Relaxed structures: BaMgBiF

Films of BaMgBiF with (100) faces were cut to different thicknesses. Each has the bulk's composition, and bare surfaces. Indices refer to the conventional cell of the ordered crystal (P4/nmm). The in-plane lattice was held at the bulk's, and all atoms relaxed.

BaMgBiF (P4/nmm), relaxed in PBEsol:
{"group": "P4/nmm", "origin": 2, "cell": {"a": 4.63, "c": 9.731}, "sites": [["Ba", "2c", 0.25, 0.25, 0.6347], ["Bi", "2c", 0.25, 0.25, 0.1868], ["F", "2b", 0.25, 0.75, 0.5], ["Mg", "2a", 0.25, 0.75, 0]]}

BaMgBiF (P4/nmm), relaxed in r2SCAN+D3(BJ)-ATM:
{"group": "P4/nmm", "origin": 2, "cell": {"a": 4.652, "c": 9.805}, "sites": [["Ba", "2c", 0.25, 0.25, 0.6353], ["Bi", "2c", 0.25, 0.25, 0.1831], ["F", "2b", 0.25, 0.75, 0.5], ["Mg", "2a", 0.25, 0.75, 0]]}

The (100) surface of BaMgBiF (P4/nmm), 7.0 Å film, relaxed in HSE06:
12
Lattice="4.655 0 0 0 9.9707 0 0 0 17.639" pbc="T T F"
Bi 0 1.709 6.266
Mg 2.327 0.23 6.639
F 2.327 5.183 6.736
Ba 0 6.156 6.706
Mg 0 0.16 8.819
Ba 2.327 3.383 8.819
F 0 4.826 8.819
Bi 2.327 8.17 8.819
F 2.327 5.183 10.903
Ba 0 6.156 10.933
Mg 2.327 0.23 11
Bi 0 1.709 11.373

The (100) surface of BaMgBiF (P4/nmm), 7.0 Å film, relaxed in PBEsol:
12
Lattice="4.6307 0 0 0 9.7275 0 0 0 17.639" pbc="T T F"
Bi 0 1.732 6.274
Mg 2.315 0.223 6.633
F 2.315 5.034 6.747
Ba 0 5.981 6.703
Mg 0 0.168 8.819
Ba 2.315 3.304 8.819
F 0 4.7 8.819
Bi 2.315 7.931 8.819
F 2.315 5.034 10.892
Ba 0 5.981 10.936
Mg 2.315 0.223 11.006
Bi 0 1.732 11.365

The (100) surface of BaMgBiF (P4/nmm), 7.0 Å film, relaxed in r2SCAN:
12
Lattice="4.6694 0 0 0 9.8812 0 0 0 17.639" pbc="T T F"
Bi 0 1.71 6.27
Mg 2.335 0.236 6.631
F 2.335 5.12 6.74
Ba 0 6.089 6.682
Mg 0 0.146 8.819
Ba 2.335 3.375 8.819
F 0 4.788 8.819
Bi 2.335 8.088 8.819
F 2.335 5.12 10.899
Mg 2.335 0.236 11.008
Ba 0 6.089 10.957
Bi 0 1.71 11.369

The (100) surface of BaMgBiF (P4/nmm), 7.0 Å film, relaxed in r2SCAN+D3(BJ)-ATM:
12
Lattice="4.6485 0 0 0 9.8163 0 0 0 17.639" pbc="T T F"
Bi 0 1.707 6.274
Mg 2.324 0.228 6.633
F 2.324 5.081 6.728
Ba 0 6.055 6.675
Mg 0 0.145 8.819
Ba 2.324 3.353 8.819
F 0 4.763 8.819
Bi 2.324 8.025 8.819
F 2.324 5.081 10.911
Mg 2.324 0.228 11.006
Ba 0 6.055 10.964
Bi 0 1.707 11.365

The (100) surface of BaMgBiF (P4/nmm), 9.3 Å film, relaxed in HSE06:
16
Lattice="4.655 0 0 0 9.9707 0 0 0 19.9585" pbc="T T F"
Bi 0 1.929 6.38
Mg 2.327 0.398 6.586
F 2.327 5.177 6.787
Ba 0 6.12 6.754
Bi 2.327 8.264 8.644
Mg 0 0.137 8.737
Ba 2.327 3.491 8.855
F 0 4.933 8.938
F 2.327 5.038 11.021
Ba 0 6.48 11.103
Mg 2.327 9.834 11.222
Bi 0 1.707 11.314
Ba 2.327 3.851 13.204
F 0 4.794 13.171
Mg 0 9.573 13.372
Bi 2.327 8.041 13.578

The (100) surface of BaMgBiF (P4/nmm), 9.3 Å film, relaxed in PBEsol:
16
Lattice="4.6307 0 0 0 9.7275 0 0 0 19.9585" pbc="T T F"
Bi 0 1.925 6.396
Mg 2.315 0.368 6.589
Ba 0 5.932 6.749
F 2.315 5.017 6.797
Mg 0 0.132 8.744
Bi 2.315 8.004 8.658
Ba 2.315 3.402 8.879
F 0 4.798 8.94
F 2.315 4.93 11.019
Ba 0 6.325 11.079
Mg 2.315 9.596 11.214
Bi 0 1.724 11.301
Ba 2.315 3.796 13.209
F 0 4.711 13.161
Mg 0 9.36 13.37
Bi 2.315 7.803 13.563

The (100) surface of BaMgBiF (P4/nmm), 9.3 Å film, relaxed in r2SCAN:
16
Lattice="4.6694 0 0 0 9.8812 0 0 0 19.9585" pbc="T T F"
Bi 0 1.918 6.376
Mg 2.335 0.392 6.577
Ba 0 6.048 6.72
F 2.335 5.112 6.78
Bi 2.335 8.174 8.647
Mg 0 0.124 8.733
Ba 2.335 3.471 8.862
F 0 4.882 8.929
F 2.335 4.999 11.03
Ba 0 6.41 11.096
Mg 2.335 9.757 11.226
Bi 0 1.708 11.312
Ba 2.335 3.834 13.238
F 0 4.769 13.179
Mg 0 9.489 13.382
Bi 2.335 7.963 13.582

The (100) surface of BaMgBiF (P4/nmm), 9.3 Å film, relaxed in r2SCAN+D3(BJ)-ATM:
16
Lattice="4.6485 0 0 0 9.8163 0 0 0 19.9585" pbc="T T F"
Bi 0 1.901 6.381
Mg 2.324 0.372 6.588
Ba 0 6.02 6.713
F 2.324 5.075 6.765
Mg 0 0.12 8.74
Bi 2.324 8.103 8.663
Ba 2.324 3.45 8.861
F 0 4.854 8.922
F 2.324 4.962 11.037
Ba 0 6.366 11.097
Mg 2.324 9.697 11.219
Bi 0 1.713 11.295
Ba 2.324 3.796 13.246
F 0 4.741 13.193
Mg 0 9.444 13.371
Bi 2.324 7.915 13.578

The (100) surface of BaMgBiF (P4/nmm), 11.6 Å film, relaxed in HSE06:
20
Lattice="4.655 0 0 0 9.9707 0 0 0 22.278" pbc="T T F"
Bi 0 1.846 6.309
Mg 2.327 0.336 6.578
F 2.327 5.14 6.782
Ba 0 6.089 6.754
Mg 0 0.079 8.68
Bi 2.327 8.189 8.695
Ba 2.327 3.462 8.869
F 0 4.896 8.94
Bi 0 1.697 11.139
F 2.327 4.967 11.139
Ba 0 6.342 11.139
Mg 2.327 9.895 11.139
F 0 4.896 13.338
Ba 2.327 3.462 13.409
Mg 0 0.079 13.598
Bi 2.327 8.189 13.583
F 2.327 5.14 15.496
Ba 0 6.089 15.524
Mg 2.327 0.336 15.7
Bi 0 1.846 15.969

The (100) surface of BaMgBiF (P4/nmm), 11.6 Å film, relaxed in PBEsol:
20
Lattice="4.6307 0 0 0 9.7275 0 0 0 22.278" pbc="T T F"
Bi 0 1.861 6.337
Mg 2.315 0.323 6.591
F 2.315 4.99 6.79
Ba 0 5.91 6.754
Mg 0 0.081 8.693
Bi 2.315 7.937 8.71
Ba 2.315 3.39 8.892
F 0 4.776 8.95
Bi 0 1.713 11.139
F 2.315 4.856 11.139
Ba 0 6.194 11.139
Mg 2.315 9.654 11.139
F 0 4.776 13.328
Ba 2.315 3.39 13.386
Mg 0 0.081 13.585
Bi 2.315 7.937 13.568
F 2.315 4.99 15.488
Ba 0 5.91 15.524
Mg 2.315 0.323 15.687
Bi 0 1.861 15.941

The (100) surface of BaMgBiF (P4/nmm), 11.6 Å film, relaxed in r2SCAN:
20
Lattice="4.6694 0 0 0 9.8812 0 0 0 22.278" pbc="T T F"
Bi 0 1.846 6.31
Mg 2.335 0.34 6.567
Ba 0 6.014 6.715
F 2.335 5.074 6.768
Mg 0 0.07 8.675
Bi 2.335 8.101 8.686
Ba 2.335 3.453 8.874
F 0 4.856 8.932
Bi 0 1.69 11.139
F 2.335 4.934 11.139
Ba 0 6.292 11.139
Mg 2.335 9.807 11.139
F 0 4.856 13.346
Ba 2.335 3.453 13.404
Mg 0 0.07 13.603
Bi 2.335 8.101 13.592
F 2.335 5.074 15.51
Ba 0 6.014 15.563
Mg 2.335 0.34 15.711
Bi 0 1.846 15.968

The (100) surface of BaMgBiF (P4/nmm), 11.6 Å film, relaxed in r2SCAN+D3(BJ)-ATM:
20
Lattice="4.6485 0 0 0 9.8163 0 0 0 22.278" pbc="T T F"
Bi 0 1.829 6.32
Mg 2.324 0.319 6.584
Ba 0 5.994 6.712
F 2.324 5.044 6.754
Mg 0 0.069 8.692
Bi 2.324 8.034 8.709
Ba 2.324 3.433 8.87
F 0 4.828 8.925
Bi 0 1.697 11.139
F 2.324 4.898 11.139
Ba 0 6.25 11.139
Mg 2.324 9.75 11.139
Ba 2.324 3.433 13.408
F 0 4.828 13.353
Mg 0 0.069 13.586
Bi 2.324 8.034 13.569
F 2.324 5.044 15.524
Ba 0 5.994 15.566
Mg 2.324 0.319 15.694
Bi 0 1.829 15.958

The (100) surface of BaMgBiF (P4/nmm), 13.9 Å film, relaxed in HSE06:
24
Lattice="4.655 0 0 0 9.9707 0 0 0 24.5975" pbc="T T F"
Bi 0 1.947 6.343
Mg 2.327 0.42 6.567
F 2.327 5.196 6.797
Ba 0 6.139 6.756
Mg 0 0.145 8.68
Bi 2.327 8.263 8.65
Ba 2.327 3.526 8.878
F 0 4.96 8.954
Mg 2.327 9.962 11.088
Bi 0 1.778 11.184
F 2.327 5.005 11.159
Ba 0 6.373 11.173
Ba 2.327 3.598 13.424
F 0 4.966 13.439
Bi 2.327 8.192 13.413
Mg 0 0.009 13.51
F 2.327 5.011 15.644
Ba 0 6.444 15.72
Bi 0 1.708 15.947
Mg 2.327 9.826 15.917
Ba 2.327 3.832 17.841
F 0 4.775 17.8
Mg 0 9.551 18.03
Bi 2.327 8.024 18.254

The (100) surface of BaMgBiF (P4/nmm), 13.9 Å film, relaxed in PBEsol:
24
Lattice="4.6307 0 0 0 9.7275 0 0 0 24.5975" pbc="T T F"
Bi 0 1.933 6.377
Mg 2.315 0.378 6.592
F 2.315 5.039 6.803
Ba 0 5.957 6.757
Mg 0 0.132 8.709
Bi 2.315 7.992 8.684
Ba 2.315 3.443 8.9
F 0 4.825 8.958
Mg 2.315 9.718 11.097
Bi 0 1.792 11.19
F 2.315 4.88 11.162
Ba 0 6.205 11.168
Ba 2.315 3.522 13.429
F 0 4.847 13.435
Bi 2.315 7.935 13.407
Mg 0 0.01 13.501
F 2.315 4.903 15.64
Ba 0 6.285 15.697
Bi 0 1.736 15.913
Mg 2.315 9.596 15.889
Ba 2.315 3.77 17.84
F 0 4.689 17.794
Mg 0 9.349 18.006
Bi 2.315 7.795 18.221

The (100) surface of BaMgBiF (P4/nmm), 13.9 Å film, relaxed in r2SCAN:
24
Lattice="4.6694 0 0 0 9.8812 0 0 0 24.5975" pbc="T T F"
Bi 0 1.933 6.337
Mg 2.335 0.413 6.556
Ba 0 6.066 6.71
F 2.335 5.13 6.773
Bi 2.335 8.167 8.646
Mg 0 0.129 8.675
Ba 2.335 3.513 8.874
F 0 4.914 8.935
Mg 2.335 9.872 11.086
Bi 0 1.773 11.176
F 2.335 4.963 11.156
Ba 0 6.31 11.165
Ba 2.335 3.571 13.432
F 0 4.918 13.442
Bi 2.335 8.108 13.421
Mg 0 0.009 13.512
F 2.335 4.967 15.663
Ba 0 6.368 15.723
Mg 2.335 9.752 15.923
Bi 0 1.714 15.952
F 0 4.751 17.824
Ba 2.335 3.816 17.888
Mg 0 9.469 18.041
Bi 2.335 7.948 18.261

The (100) surface of BaMgBiF (P4/nmm), 13.9 Å film, relaxed in r2SCAN+D3(BJ)-ATM:
24
Lattice="4.6485 0 0 0 9.8163 0 0 0 24.5975" pbc="T T F"
Bi 0 1.911 6.351
Mg 2.324 0.386 6.579
Ba 0 6.042 6.711
F 2.324 5.096 6.763
Mg 0 0.125 8.697
Bi 2.324 8.095 8.676
Ba 2.324 3.489 8.875
F 0 4.882 8.93
Mg 2.324 9.81 11.096
Bi 0 1.774 11.18
F 2.324 4.927 11.156
Ba 0 6.269 11.164
Ba 2.324 3.548 13.434
F 0 4.889 13.441
Bi 2.324 8.042 13.417
Mg 0 0.006 13.501
F 2.324 4.934 15.668
Ba 0 6.327 15.723
Bi 0 1.721 15.921
Mg 2.324 9.691 15.9
F 0 4.721 17.834
Ba 2.324 3.774 17.887
Mg 0 9.43 18.019
Bi 2.324 7.906 18.246
